Relaxed crystal structures

Ba2PO3N (Pnma), relaxed in r2SCAN:
{"group": "Pnma", "cell": {"a": 7.567, "b": 5.769, "c": 10.286}, "sites": [["Ba", "4c", -0.0023, 0.25, 0.1956], ["Ba", "4c", 0.3412, 0.25, 0.9147], ["P", "4c", 0.2703, 0.25, 0.5777], ["O", "4c", 0.4782, 0.25, 0.5827], ["O", "8d", 0.2105, 0.0324, 0.6599], ["N", "4c", 0.1837, 0.25, 0.4379]]}

Ca2AsO3N (Pnma), relaxed in r2SCAN:
{"group": "Pnma", "cell": {"a": 6.897, "b": 5.667, "c": 9.716}, "sites": [["Ca", "4c", 0.0337, 0.25, 0.2122], ["Ca", "4c", 0.1621, 0.25, 0.588], ["As", "4c", 0.2075, 0.25, 0.915], ["O", "4c", 0.4706, 0.25, 0.534], ["O", "8d", 0.2703, 0.5198, 0.2978], ["N", "4c", 0.3665, 0.25, 0.0497]]}

Ba2AsO3N (Pnma), relaxed in r2SCAN:
{"group": "Pnma", "cell": {"a": 7.704, "b": 5.969, "c": 10.552}, "sites": [["Ba", "4c", 0.0106, 0.25, 0.1997], ["Ba", "4c", 0.1619, 0.25, 0.5856], ["As", "4c", 0.2231, 0.25, 0.9216], ["O", "4c", 0.4985, 0.25, 0.5729], ["O", "8d", 0.2251, 0.522, 0.3273], ["N", "4c", 0.3326, 0.25, 0.0636]]}
